Relaxed structures from a DFT study of one CH4 molecule in borophosphosilicate glass with three B and two P to 14 Si (modelled as Si28B6P4O75)

They can include metastable forms, forms that only their symmetry keeps from distorting, and reference structures, such as a clean host or a free molecule. Many lattices were held, and may come from another functional. Learned potentials proposed many of the starting structures, and made any amorphous part.

A cell of the film (6 B, 75 O, 4 P and 28 Si atoms), relaxed in r2SCAN+rVV10:
113
Lattice="11.5217 0.0742 -0.0318 0.0749 11.6752 -0.374 -0.0308 -0.3733 11.58" pbc="T T T"
O 1.838 0.254 0.01
Si 8.533 8.13 0.142
O 2.045 3.321 0.184
O 1.976 6.631 0.306
Si 7.205 0.654 0.419
Si 3.628 3.595 0.382
O 4.351 7.625 0.355
O 9.215 9.56 0.398
O 3.851 10.348 0.358
O 6.407 10.993 0.369
Si 0.375 0.707 0.467
O 3.963 5.174 0.535
O 11.207 11.267 0.826
P 3.445 6.611 0.861
O 8.685 0.465 1.029
O 9.556 5.15 1.04
O 6.489 1.907 1.175
Si 9.662 10.899 1.161
B 1.194 3.164 1.257
Si 5.103 10.707 1.292
O 0.439 2.04 1.387
O 8.261 7.407 1.574
O 4.088 2.903 1.762
Si 5.274 1.932 2.247
O 1.176 4.129 2.221
Si 8.8 5.999 2.193
O 4.696 0.44 2.433
O 3.198 6.646 2.417
O 5.469 9.626 2.447
O 7.496 5.218 2.765
O 9.497 10.717 2.754
O 9.911 6.276 3.323
O 5.263 5.432 3.468
B 6.577 5.77 3.618
O 5.769 2.494 3.687
Si 1.427 3.993 3.816
Si 3.775 5.932 3.777
B 5.316 9.732 3.807
Si 10.291 11.009 4.128
O 11.383 0.411 4.189
O 1.543 2.422 4.162
O 2.839 4.695 4.177
O 4.25 10.432 4.295
O 0.258 4.748 4.619
O 6.966 6.661 4.564
Si 10.467 5.759 4.742
O 6.206 9.173 4.665
O 10.901 9.624 4.703
Si 0.966 1.187 5.027
O 3.749 7.035 4.981
P 5.749 2.109 5.199
O 6.87 1.009 5.294
O 4.431 1.307 5.407
O 9.309 4.88 5.436
Si 7.114 8.044 5.36
O 8.642 8.526 5.367
O 2.135 0.177 5.462
O 9.207 -0.07 5.613
O 10.832 7.073 5.598
Si 3.686 -0.126 5.706
Si 10.223 8.559 5.72
O 5.913 3.256 6.081
Si 8.2 0.991 6.273
O 0.264 1.829 6.326
O 8.832 2.458 6.277
P 3.203 7.282 6.449
O 1.908 7.933 6.517
Si 9.198 3.952 6.754
O 4.014 11.07 6.842
O 6.697 7.816 6.915
O 3.304 5.859 7.102
O 4.341 8.097 7.12
O 10.422 9.078 7.229
O 1.801 3.71 7.376
Si 0.414 2.912 7.498
O 10.679 3.982 7.453
O 7.707 0.46 7.693
O 8.111 4.62 7.723
B 5.589 7.856 7.698
Si 2.877 4.663 8.114
Si 4.701 11.385 8.264
O 6.105 10.569 8.424
O 10.892 -0.132 8.45
O 4.203 3.848 8.456
Si 10.326 10.065 8.468
O 4.952 1.297 8.617
Si 7.539 11.314 8.679
O 0.449 2.011 8.886
O 8.784 10.289 8.921
O 9.453 1.871 9.028
O 5.631 7.7 9.033
Si 7.614 4.484 9.25
P 10.729 1.212 9.257
Si 5.071 2.761 9.271
O 6.594 3.246 9.398
O 2.225 5.218 9.481
O 3.718 10.975 9.466
O 6.847 5.819 9.729
O 11.254 9.525 9.665
O 0.604 7.271 9.828
B 6.562 7.143 9.875
B 0.797 8.614 9.911
O 8.935 4.312 10.16
O 2.025 9.09 10.252
O 7.256 0.512 10.407
Si 1.175 5.918 10.476
O 10.962 0.82 10.727
O 4.421 2.616 10.747
Si 2.878 10.382 10.704
O 11.447 5.011 10.762
O 7.169 7.924 10.818
O 9.54 6.795 10.92
Si 9.869 5.211 11.095

A cell of the film with one added CH4 (6 B, 1 C, 4 H, 75 O, 4 P and 28 Si atoms), relaxed in r2SCAN+rVV10:
118
Lattice="11.4951 -0.2187 0.25 -0.2227 11.9696 -0.2084 0.2532 -0.2089 11.893" pbc="T T T"
B 1.71 1.515 0.15
O 4.783 7.091 0.256
O 1.947 2.849 0.357
O 3.902 4.626 0.632
O 6.518 5.214 0.564
O 5.238 9.588 0.947
O 11.287 10.053 0.867
Si 5.045 5.705 1.035
H 10.077 6.252 1.032
O 1.042 0.76 1.077
O 4.541 1.39 1.118
O 8.607 3.659 1.167
Si 2.714 3.807 1.4
H 8.63 7.162 1.547
Si 0.62 11.299 1.577
C 9.57 6.717 1.879
O 2.038 10.684 2.046
O 1.718 4.826 2.13
B 4.431 2.036 2.339
H 10.222 7.488 2.296
O 6.372 11.587 2.291
Si 5.68 10.138 2.393
O 7.9 1.711 2.509
O 3.438 2.918 2.559
P 8.496 3.153 2.624
O 5.028 5.93 2.624
H 9.365 5.973 2.646
O 10.019 2.837 2.914
O 6.762 9.159 3.119
O 11.182 11.202 3.132
Si 6.703 0.972 3.329
O 5.347 1.828 3.315
O 4.365 10.359 3.279
Si 2.796 10.636 3.484
O 8.642 10.555 3.544
O 7.79 4.003 3.568
Si 1.477 5.418 3.605
O 1.939 6.966 3.615
B 7.983 9.353 3.723
O 0.587 2.386 3.914
Si 9.95 11.308 4.131
O 11.395 5.166 4.163
Si 5.157 6.317 4.184
P 10.644 2.28 4.281
O 2.78 0.115 4.387
O 2.248 9.419 4.398
O 9.853 0.951 4.544
O 4.306 7.68 4.465
O 8.542 8.382 4.502
O 6.675 6.557 4.594
Si 2.712 7.901 4.679
O 2.257 4.632 4.784
O 7.09 0.807 4.905
O 4.574 5.132 5.107
O 9.138 5.853 5.183
O 10.059 3.274 5.348
Si 8.045 7.022 5.254
Si 10.4 4.908 5.39
B 3.421 4.527 5.5
O 10.273 10.684 5.58
B 2.751 0.399 5.726
O 2.192 1.536 6.225
O 2.328 7.456 6.181
P 6.303 0.834 6.269
O 5.084 1.62 6.287
O 5.843 11.274 6.315
O 2.966 11.377 6.367
O 3.414 3.858 6.684
O 11.071 5.223 6.811
O 7.857 7.378 6.817
O 8.058 10.168 7.039
Si 9.585 10.727 7.039
O 7.38 1.272 7.309
Si 2.407 2.742 7.276
Si 6.498 10.323 7.463
O 0.965 3.43 7.583
O 5.602 9 7.594
O 9.798 0.324 7.699
B 2.6 11.379 7.672
Si 2.158 7.37 7.781
Si 0.374 4.901 7.866
O 10.447 9.801 8.03
O 1.288 11.145 7.983
O 1.556 5.941 8.209
O 1.118 8.525 8.209
Si 8.69 1.337 8.293
Si 7.739 6.835 8.321
O 9.144 2.862 8.37
O 8.391 5.371 8.391
O 3.595 7.557 8.493
Si 0.396 9.92 8.488
O 2.954 2.218 8.709
O 3.49 11.686 8.658
O 6.17 6.765 8.765
Si 5.104 7.997 8.787
O 6.404 11.046 8.888
Si 9.213 4.25 9.201
O 10.777 4.638 9.323
O 8.517 7.884 9.299
Si 3.459 1.079 9.72
O 8.355 0.835 9.801
O 0.148 10.095 10.088
Si 7.339 11.486 10.116
O 5.205 8.701 10.256
O 4.852 1.514 10.398
O 8.336 10.276 10.499
O 8.518 4.118 10.64
Si 8.543 8.678 10.706
O 2.366 0.731 10.873
O 0.896 7.97 11.315
O 9.959 8.476 11.467
P 11.478 8.878 11.539
O 6.623 -0.075 11.563
O 7.375 8.07 11.639
Si 5.745 1.278 11.71
Si 5.757 8.252 11.719
O 6.762 2.506 11.839
Si 7.693 3.795 11.962

A cell of the film with one added CH4 (6 B, 1 C, 4 H, 75 O, 4 P and 28 Si atoms), relaxed in r2SCAN+rVV10:
118
Lattice="11.4951 -0.2187 0.25 -0.2227 11.9696 -0.2084 0.2532 -0.2089 11.893" pbc="T T T"
B 1.715 1.548 0.148
H 0.28 6.258 0.16
O 1.977 2.881 0.328
O 4.814 7.078 0.256
H 10.969 4.441 0.473
O 6.548 5.198 0.56
O 3.94 4.62 0.65
C 10.856 5.511 0.652
O 11.256 10.163 0.821
O 5.265 9.577 0.933
Si 5.083 5.699 1.045
O 1.072 0.82 1.111
O 4.543 1.339 1.117
O 8.587 3.59 1.131
Si 2.744 3.805 1.404
Si 0.622 11.345 1.571
H 10.602 5.674 1.701
O 2.021 10.683 2.03
O 1.772 4.826 2.156
B 4.431 1.995 2.333
O 6.382 11.57 2.29
Si 5.683 10.127 2.386
O 7.895 1.699 2.536
O 3.443 2.883 2.547
P 8.486 3.145 2.606
O 5.073 5.945 2.631
O 10.011 2.835 2.899
O 6.754 9.15 3.131
O 11.18 11.227 3.122
Si 6.7 0.947 3.341
O 5.338 1.792 3.319
O 4.356 10.354 3.251
O 7.785 4.03 3.52
Si 2.79 10.639 3.465
O 8.64 10.551 3.519
Si 1.496 5.412 3.624
O 1.946 6.963 3.641
B 7.986 9.347 3.709
O 0.579 2.385 3.9
O 11.408 5.154 4.148
Si 9.941 11.312 4.111
Si 5.168 6.329 4.195
P 10.635 2.28 4.266
O 2.783 0.124 4.359
O 2.25 9.428 4.39
O 9.841 0.953 4.536
O 4.312 7.69 4.468
O 8.564 8.371 4.469
O 6.675 6.571 4.641
Si 2.719 7.914 4.689
O 2.256 4.63 4.819
O 7.081 0.775 4.918
O 4.574 5.14 5.104
O 9.151 5.852 5.144
O 10.051 3.275 5.332
Si 8.069 7.026 5.253
Si 10.405 4.905 5.371
B 3.431 4.536 5.52
O 10.267 10.674 5.549
B 2.75 0.425 5.695
O 2.206 1.574 6.18
O 2.34 7.492 6.2
P 6.294 0.826 6.282
O 5.093 1.639 6.294
O 5.801 11.274 6.34
O 2.956 11.41 6.348
O 3.44 3.873 6.708
O 11.073 5.219 6.794
O 7.927 7.387 6.822
O 8.036 10.161 6.988
Si 9.57 10.697 7.002
O 7.38 1.243 7.321
Si 2.424 2.747 7.269
Si 6.488 10.309 7.456
O 0.986 3.441 7.581
O 5.598 8.981 7.582
B 2.551 11.379 7.639
O 9.8 0.285 7.69
Si 2.168 7.386 7.798
Si 0.375 4.904 7.854
O 1.224 11.166 7.902
O 10.425 9.738 7.968
O 1.538 5.963 8.207
O 1.148 8.556 8.24
Si 8.701 1.304 8.29
Si 7.773 6.818 8.315
O 9.163 2.827 8.35
O 8.397 5.34 8.364
Si 0.366 9.931 8.448
O 3.61 7.534 8.512
O 2.962 2.179 8.688
O 6.198 6.75 8.736
O 3.419 11.628 8.663
Si 5.125 7.975 8.782
O 6.431 11.007 8.894
Si 9.213 4.217 9.178
O 10.773 4.62 9.304
O 8.553 7.838 9.322
Si 3.431 1.036 9.712
O 8.38 0.802 9.801
O 0.064 10.165 10.033
Si 7.369 11.451 10.121
O 5.258 8.674 10.249
O 4.835 1.429 10.39
O 8.366 10.241 10.507
O 8.495 4.067 10.604
Si 8.584 8.643 10.725
O 2.327 0.738 10.869
O 1.029 8.159 11.281
O 10.014 8.441 11.481
P 11.502 8.969 11.51
O 6.652 -0.101 11.565
Si 5.738 1.232 11.702
O 7.418 8.043 11.664
Si 5.797 8.232 11.718
O 6.715 2.493 11.812
Si 7.679 3.757 11.935
H 10.31 5.694 11.913

A cell of the film with one added CH4 (6 B, 1 C, 4 H, 75 O, 4 P and 28 Si atoms), relaxed in r2SCAN+rVV10:
118
Lattice="11.4951 -0.2187 0.25 -0.2227 11.9696 -0.2084 0.2532 -0.2089 11.893" pbc="T T T"
Si 7.479 4.035 0.1
B 1.751 1.554 0.183
O 4.827 7.126 0.285
O 1.988 2.887 0.391
O 6.564 5.252 0.592
O -0.166 10.311 0.647
O 3.946 4.661 0.661
O 5.276 9.623 0.978
O 1.084 0.798 1.109
O 4.572 1.415 1.148
Si 5.089 5.74 1.064
H 10.109 6.279 1.067
O 8.65 3.692 1.195
Si 2.758 3.844 1.433
H 8.673 7.21 1.575
Si 0.664 11.336 1.608
C 9.603 6.751 1.911
O 2.084 10.722 2.073
O 1.764 4.864 2.164
H 10.267 7.51 2.333
O 6.419 11.621 2.315
B 4.472 2.068 2.367
Si 5.723 10.175 2.422
O 7.949 1.743 2.539
O 3.484 2.955 2.589
P 8.542 3.187 2.652
O 5.07 5.965 2.653
H 9.381 6.008 2.674
O 10.065 2.873 2.941
O 6.805 9.195 3.148
O 11.228 11.235 3.165
O 5.394 1.863 3.337
O 4.411 10.401 3.311
Si 6.749 1.005 3.355
Si 2.841 10.676 3.513
O 7.836 4.037 3.596
Si 1.519 5.456 3.638
O 1.979 7.005 3.647
O 8.686 10.589 3.571
B 8.026 9.388 3.753
O 0.633 2.423 3.941
O 11.436 5.204 4.193
Si 5.198 6.354 4.213
Si 9.993 11.342 4.161
P 10.689 2.316 4.308
O 2.823 0.155 4.416
O 2.293 9.459 4.425
O 4.349 7.717 4.493
O 8.584 8.418 4.534
O 9.898 0.986 4.571
O 6.717 6.592 4.621
Si 2.755 7.941 4.708
O 2.297 4.672 4.818
O 7.132 0.837 4.933
O 4.616 5.17 5.138
O 9.178 5.887 5.213
Si 8.086 7.057 5.284
O 10.102 3.309 5.375
Si 10.44 4.943 5.419
B 3.463 4.566 5.532
O 10.313 10.72 5.611
B 2.793 0.44 5.755
O 2.371 7.5 6.212
P 6.339 0.868 6.293
O 2.234 1.577 6.254
O 5.119 1.654 6.303
O 5.877 11.309 6.343
O 3.002 11.416 6.396
O 3.457 3.899 6.718
O 11.108 5.259 6.841
O 7.896 7.413 6.847
O 8.094 10.202 7.065
Si 9.62 10.763 7.068
O 7.41 1.309 7.337
Si 2.449 2.781 7.307
Si 6.534 10.359 7.49
O 1.007 3.469 7.614
O 5.638 9.036 7.624
O 9.829 0.36 7.726
B 2.635 11.418 7.701
Si 2.196 7.411 7.811
Si 0.412 4.938 7.896
O 1.322 11.188 8.01
O 10.482 9.841 8.063
O 1.59 5.983 8.236
O 1.156 8.567 8.238
Si 8.722 1.375 8.319
O 9.179 2.9 8.39
O 8.43 5.41 8.426
Si 7.776 6.873 8.352
O 3.631 7.596 8.527
Si 0.432 9.962 8.517
O 2.996 2.256 8.739
O 3.525 11.723 8.688
O 6.207 6.801 8.794
Si 5.142 8.034 8.818
O 6.443 11.083 8.915
Si 9.25 4.284 9.229
O 8.552 7.925 9.328
O 10.814 4.67 9.353
O 8.388 0.876 9.829
Si 3.497 1.117 9.751
O 0.188 10.137 10.119
Si 7.378 11.524 10.143
O 5.248 8.737 10.286
O 4.891 1.55 10.428
O 8.377 10.317 10.526
O 8.553 4.139 10.667
Si 8.583 8.719 10.735
O 2.404 0.771 10.904
O 0.936 8.011 11.342
O 10 8.517 11.496
O 6.661 -0.041 11.591
P 11.518 8.919 11.568
Si 5.781 1.31 11.743
O 7.418 8.111 11.671
Si 5.798 8.288 11.75
O 6.794 2.54 11.885

A cell of the film with one added CH4 (6 B, 1 C, 4 H, 75 O, 4 P and 28 Si atoms), relaxed in r2SCAN+rVV10:
118
Lattice="11.4951 -0.2187 0.25 -0.2227 11.9696 -0.2084 0.2532 -0.2089 11.893" pbc="T T T"
B 1.77 1.497 0.176
O 4.758 7.093 0.257
O 1.995 2.834 0.38
O 6.523 5.233 0.557
O 3.922 4.623 0.651
O 5.205 9.592 0.945
O 11.316 10.043 0.88
Si 5.051 5.717 1.042
O 1.105 0.742 1.103
O 4.534 1.412 1.108
O 8.625 3.714 1.177
Si 2.739 3.805 1.424
Si 0.652 11.284 1.594
O 1.735 4.825 2.136
O 2.062 10.661 2.068
O 6.388 11.591 2.241
B 4.453 2.049 2.337
Si 5.683 10.15 2.377
O 7.939 1.714 2.484
O 3.464 2.928 2.59
P 8.519 3.164 2.62
O 5.054 5.953 2.63
O 10.045 2.852 2.902
O 6.769 9.169 3.095
O 11.201 11.201 3.139
Si 6.736 0.968 3.291
O 5.393 1.84 3.287
O 4.394 10.386 3.297
Si 2.82 10.638 3.506
O 8.651 10.563 3.522
O 7.803 3.987 3.581
Si 1.482 5.426 3.606
O 1.955 6.971 3.615
B 7.989 9.362 3.701
O 0.605 2.391 3.914
O 11.394 5.186 4.14
Si 9.956 11.316 4.12
Si 5.162 6.318 4.197
P 10.661 2.29 4.271
O 2.789 0.113 4.413
O 2.272 9.42 4.414
O 9.865 0.961 4.526
O 4.314 7.678 4.488
O 8.546 8.385 4.475
O 6.672 6.562 4.632
Si 2.719 7.899 4.691
O 2.243 4.64 4.796
O 7.097 0.768 4.871
O 4.569 5.119 5.095
O 9.141 5.866 5.155
O 10.074 3.285 5.335
Si 8.055 7.037 5.256
Si 10.401 4.922 5.369
B 3.416 4.52 5.497
O 10.26 10.694 5.573
B 2.745 0.379 5.756
P 6.281 0.799 6.217
O 5.049 1.566 6.206
O 2.315 7.449 6.186
O 2.189 1.514 6.269
O 5.831 11.241 6.28
O 2.911 11.33 6.389
O 3.418 3.844 6.679
O 11.065 5.242 6.793
O 7.899 7.405 6.823
O 8.05 10.167 7.041
Si 9.572 10.74 7.031
O 7.331 1.262 7.27
Si 2.399 2.747 7.287
Si 6.48 10.302 7.441
O 0.953 3.442 7.556
O 5.586 8.976 7.566
O 9.762 0.34 7.678
B 2.601 11.393 7.708
Si 2.147 7.371 7.786
Si 0.356 4.907 7.85
O 10.46 9.833 8.015
O 1.31 11.166 8.1
O 1.529 5.949 8.216
O 1.125 8.544 8.213
Si 8.634 1.339 8.262
O 9.073 2.868 8.341
Si 7.756 6.854 8.325
O 8.389 5.383 8.379
O 3.591 7.536 8.492
Si 0.387 9.928 8.51
O 2.927 2.265 8.745
O 3.757 -0.21 8.838
O 6.185 6.776 8.761
Si 5.098 7.989 8.777
O 6.361 11.002 8.875
Si 9.188 4.245 9.185
O 10.755 4.617 9.3
O 8.536 7.883 9.326
Si 3.486 1.125 9.728
H 11.23 1.585 9.739
O 8.268 0.824 9.754
O 0.072 10.059 10.102
Si 7.292 11.467 10.095
O 5.185 8.696 10.247
O 4.882 1.589 10.386
O 8.307 10.276 10.498
O 8.497 4.122 10.628
Si 8.523 8.681 10.734
C 11.029 1.675 10.809
O 2.446 0.711 10.907
H 10.011 2.017 10.98
H 0.22 2.623 10.988
H 11.144 0.696 11.276
O 0.839 7.934 11.316
O 6.583 -0.08 11.543
O 7.343 8.069 11.646
O 9.909 8.481 11.563
P 11.44 8.857 11.567
Si 5.751 1.3 11.708
Si 5.727 8.255 11.716
O 6.798 2.498 11.885
Si 7.699 3.811 11.969

A cell of the film with one added CH4 (6 B, 1 C, 4 H, 75 O, 4 P and 28 Si atoms), relaxed in r2SCAN+rVV10:
118
Lattice="11.4951 -0.2187 0.25 -0.2227 11.9696 -0.2084 0.2532 -0.2089 11.893" pbc="T T T"
B 1.713 1.523 0.143
O 1.982 2.855 0.323
O 4.76 7.121 0.292
O 6.525 5.253 0.526
O 3.916 4.642 0.646
O 5.229 9.631 0.932
O 11.283 10.1 0.864
Si 5.059 5.725 1.041
O 1.045 0.797 1.092
O 4.569 1.424 1.134
O 8.598 3.703 1.172
Si 2.717 3.816 1.388
Si 0.623 11.33 1.58
O 2.044 10.707 2.03
O 1.698 4.824 2.101
O 6.365 11.61 2.303
B 4.423 2.056 2.357
Si 5.676 10.158 2.385
O 7.852 1.762 2.507
O 3.421 2.93 2.561
P 8.479 3.192 2.625
O 5.087 5.923 2.634
O 9.997 2.841 2.906
O 6.759 9.17 3.097
O 11.188 11.225 3.137
Si 6.682 0.996 3.34
O 4.363 10.354 3.279
O 5.314 1.834 3.354
Si 2.794 10.627 3.471
O 8.646 10.553 3.533
O 7.793 4.056 3.571
Si 1.442 5.417 3.573
O 1.917 6.96 3.593
B 7.979 9.355 3.705
O 0.568 2.392 3.907
O 11.355 5.176 4.119
Si 9.946 11.318 4.124
Si 5.147 6.303 4.201
P 10.624 2.288 4.272
O 2.774 0.087 4.405
O 2.229 9.405 4.362
O 9.833 0.958 4.533
O 4.284 7.664 4.452
O 8.531 8.37 4.471
O 6.639 6.561 4.693
Si 2.691 7.891 4.658
O 2.208 4.629 4.758
O 7.09 0.822 4.91
O 4.53 5.106 5.087
O 9.126 5.865 5.189
O 10.041 3.283 5.337
Si 8.04 7.038 5.278
Si 10.387 4.917 5.37
B 3.374 4.49 5.461
O 10.273 10.702 5.572
B 2.734 0.33 5.75
O 2.304 7.468 6.165
P 6.308 0.83 6.275
O 2.146 1.445 6.263
O 5.075 1.595 6.299
O 5.86 11.271 6.321
O 2.955 11.301 6.379
O 3.368 3.78 6.62
O 11.089 5.224 6.78
O 7.912 7.433 6.84
O 8.075 10.181 7.046
Si 9.602 10.739 7.038
O 7.388 1.269 7.312
Si 2.368 2.689 7.262
O 0.931 3.391 7.543
Si 6.517 10.33 7.475
O 5.602 9.019 7.596
O 9.812 0.335 7.708
H 5.962 4.44 7.677
B 2.62 11.332 7.695
Si 0.389 4.879 7.829
Si 2.175 7.337 7.764
O 10.477 9.792 7.995
O 1.33 11.07 8.057
O 1.604 5.885 8.162
O 1.115 8.455 8.246
Si 8.7 1.352 8.295
H 5.456 2.886 8.348
Si 7.805 6.896 8.349
O 9.133 2.886 8.363
O 8.471 5.438 8.405
O 3.627 7.521 8.454
Si 0.393 9.857 8.503
C 5.632 3.93 8.582
O 3.521 11.7 8.649
O 2.911 2.204 8.713
O 6.24 6.835 8.802
Si 5.116 8.01 8.787
H 4.705 4.385 8.934
O 6.437 11.037 8.909
Si 9.244 4.273 9.198
O 10.816 4.628 9.305
O 8.586 7.936 9.334
H 6.386 4.024 9.363
Si 3.442 1.075 9.725
O 8.374 0.848 9.805
O 0.067 10.014 10.089
Si 7.363 11.503 10.136
O 5.153 8.709 10.261
O 4.821 1.516 10.422
O 8.566 4.145 10.646
O 8.358 10.301 10.557
Si 8.546 8.699 10.76
O 2.345 0.709 10.872
O 0.867 7.96 11.402
O 6.636 -0.04 11.568
O 7.341 8.079 11.629
O 9.92 8.457 11.598
P 11.445 8.861 11.594
Si 5.751 1.309 11.711
Si 5.727 8.274 11.72
O 6.766 2.543 11.806
Si 7.702 3.827 11.944

A cell of the film with one added CH4 (6 B, 1 C, 4 H, 75 O, 4 P and 28 Si atoms), relaxed in r2SCAN+rVV10:
118
Lattice="11.4951 -0.2187 0.25 -0.2227 11.9696 -0.2084 0.2532 -0.2089 11.893" pbc="T T T"
Si 7.469 4.047 0.104
B 1.691 1.582 0.18
O 1.981 2.911 0.369
O 4.79 7.198 0.433
O 6.555 5.299 0.516
O -0.159 10.327 0.633
O 3.93 4.696 0.658
O 9.114 1.241 0.903
O 5.284 9.75 0.942
O 1.017 0.86 1.126
Si 5.095 5.75 1.07
O 4.574 1.444 1.196
O 8.566 3.731 1.292
Si 2.736 3.874 1.417
Si 0.653 11.37 1.582
P 8.921 2.321 1.857
O 2.119 10.825 1.997
O 1.73 4.89 2.14
B 4.416 2.08 2.414
Si 5.739 10.282 2.394
O 6.488 11.722 2.358
O 3.439 2.992 2.594
O 10.195 2.644 2.73
O 5.167 5.836 2.675
O 7.8 2.111 2.926
O 6.755 9.221 3.108
O 11.266 11.198 3.179
O 4.424 10.51 3.282
O 5.267 1.829 3.44
Si 6.682 1.074 3.47
O 8.722 10.479 3.483
Si 2.841 10.733 3.452
Si 1.376 5.471 3.597
O 1.773 7.035 3.644
B 7.991 9.335 3.694
O 0.544 2.401 4.111
O 11.279 5.157 4.07
Si 9.981 11.267 4.111
P 10.599 2.225 4.219
Si 5.092 6.328 4.206
O 4.224 7.693 4.31
O 2.253 9.488 4.29
O 2.79 0.157 4.44
O 9.807 0.896 4.463
O 8.5 8.334 4.472
Si 2.655 7.971 4.617
O 2.122 4.714 4.815
O 6.554 6.596 4.778
O 7.034 0.803 5.037
O 9.829 3.261 5.117
O 4.448 5.167 5.116
O 8.979 5.776 5.091
Si 10.271 4.857 5.279
Si 7.994 7.03 5.302
B 3.297 4.546 5.498
O 10.253 10.692 5.588
B 2.727 0.351 5.791
O 2.367 7.614 6.159
O 2.138 1.449 6.339
P 6.24 0.853 6.391
O 5.015 1.631 6.38
O 2.915 11.293 6.404
O 5.781 11.307 6.466
O 3.321 3.814 6.637
O 10.944 5.115 6.713
O 7.958 7.41 6.869
O 8.036 10.189 7.041
Si 9.561 10.762 7.044
Si 2.342 2.717 7.303
O 7.308 1.319 7.425
O 0.895 3.409 7.554
Si 6.502 10.344 7.558
O 9.746 0.365 7.682
H 5.885 4.503 7.746
Si 2.158 7.399 7.739
O 5.573 9.04 7.662
B 2.594 11.376 7.726
Si 0.324 4.895 7.765
O 1.525 5.944 8.01
O 10.446 9.85 8.026
O 1.308 11.127 8.11
O 1.096 8.51 8.234
Si 8.671 1.382 8.337
H 5.419 2.945 8.438
O 9.125 2.914 8.376
Si 7.795 6.922 8.397
O 8.424 5.454 8.49
O 3.591 7.519 8.492
Si 0.368 9.906 8.522
C 5.576 3.994 8.659
O 2.892 2.282 8.768
O 6.225 6.865 8.828
Si 5.081 8.02 8.839
O 3.724 -0.191 8.87
H 4.643 4.433 9.018
O 6.496 11.015 9.006
Si 9.238 4.287 9.235
O 10.802 4.685 9.284
H 6.339 4.113 9.428
O 8.572 7.982 9.366
Si 3.423 1.137 9.764
O 8.393 0.883 9.85
O 0.05 10.031 10.11
Si 7.413 11.542 10.226
O 5.114 8.699 10.322
O 4.803 1.556 10.479
O 8.404 10.338 10.644
O 8.608 4.114 10.7
Si 8.564 8.733 10.806
O 2.324 0.767 10.909
O 0.89 7.975 11.395
O 6.627 -0.006 11.611
O 9.939 8.457 11.637
P 11.462 8.874 11.611
O 7.347 8.113 11.661
Si 5.742 1.335 11.761
Si 5.739 8.333 11.779
O 6.752 2.576 11.88

A cell of the film (6 B, 75 O, 4 P and 28 Si atoms), relaxed in r2SCAN+rVV10:
113
Lattice="11.4951 -0.2187 0.25 -0.2227 11.9696 -0.2084 0.2532 -0.2089 11.893" pbc="T T T"
Si 7.46 4.043 0.122
B 1.689 1.577 0.171
O 1.95 2.908 0.385
O 4.774 7.191 0.426
O 6.537 5.289 0.531
O 3.914 4.685 0.647
O -0.166 10.284 0.644
O 9.105 1.243 0.921
O 5.298 9.738 0.951
O 0.999 0.831 1.088
Si 5.072 5.744 1.068
O 4.563 1.425 1.186
O 8.565 3.736 1.305
Si 2.725 3.867 1.42
Si 0.643 11.354 1.57
P 8.918 2.326 1.873
O 2.112 10.828 2.002
O 1.737 4.891 2.155
B 4.412 2.066 2.404
Si 5.74 10.285 2.403
O 6.495 11.724 2.368
O 3.438 2.979 2.586
O 10.196 2.651 2.738
O 5.118 5.842 2.671
O 7.803 2.116 2.949
O 6.749 9.228 3.132
O 11.258 11.199 3.168
O 4.417 10.529 3.278
O 5.264 1.822 3.431
Si 6.682 1.075 3.484
O 8.715 10.489 3.493
Si 2.834 10.751 3.458
Si 1.397 5.475 3.613
O 1.803 7.037 3.651
B 7.989 9.343 3.711
O 0.557 2.401 4.099
O 11.301 5.169 4.088
Si 9.982 11.269 4.113
P 10.61 2.228 4.222
Si 5.093 6.351 4.198
O 4.242 7.727 4.322
O 2.255 9.502 4.299
O 2.784 0.181 4.439
O 9.818 0.9 4.473
O 8.507 8.347 4.49
Si 2.668 7.987 4.626
O 6.576 6.598 4.72
O 2.141 4.715 4.833
O 7.022 0.811 5.055
O 9.848 3.264 5.126
O 4.459 5.207 5.131
O 8.992 5.78 5.082
Si 10.282 4.863 5.285
Si 7.997 7.026 5.292
B 3.316 4.584 5.525
O 10.261 10.685 5.586
B 2.722 0.394 5.789
O 2.376 7.619 6.165
O 2.171 1.513 6.335
P 6.229 0.861 6.413
O 5.013 1.652 6.408
O 2.88 11.325 6.404
O 5.765 11.312 6.479
O 3.351 3.883 6.683
O 10.938 5.122 6.726
O 7.927 7.375 6.866
O 8.028 10.18 7.024
Si 9.553 10.754 7.035
Si 2.374 2.767 7.323
O 7.298 1.319 7.452
O 0.918 3.443 7.587
Si 6.496 10.334 7.553
O 9.738 0.356 7.667
Si 2.145 7.429 7.746
O 5.586 9.017 7.662
B 2.571 11.415 7.727
Si 0.312 4.918 7.785
O 1.49 5.989 8.034
O 10.429 9.855 8.037
O 1.283 11.184 8.121
O 1.1 8.563 8.217
Si 8.672 1.359 8.349
O 9.139 2.885 8.4
Si 7.742 6.867 8.384
O 8.347 5.386 8.473
O 3.568 7.55 8.514
Si 0.36 9.945 8.526
O 2.94 2.33 8.779
O 6.165 6.794 8.798
Si 5.074 8.003 8.84
O 3.72 -0.167 8.857
O 6.492 11.002 9.001
Si 9.213 4.269 9.239
O 10.767 4.705 9.288
O 8.516 7.921 9.366
Si 3.456 1.165 9.758
O 8.408 0.844 9.859
O 0.051 10.056 10.118
Si 7.41 11.511 10.227
O 5.157 8.685 10.319
O 4.848 1.573 10.458
O 8.386 10.292 10.639
O 8.577 4.104 10.703
Si 8.553 8.687 10.799
O 2.363 0.786 10.904
O 0.906 7.973 11.347
O 6.627 -0.027 11.612
O 9.949 8.423 11.598
P 11.466 8.863 11.593
O 7.357 8.076 11.692
Si 5.751 1.321 11.765
Si 5.75 8.319 11.79
O 6.759 2.557 11.915
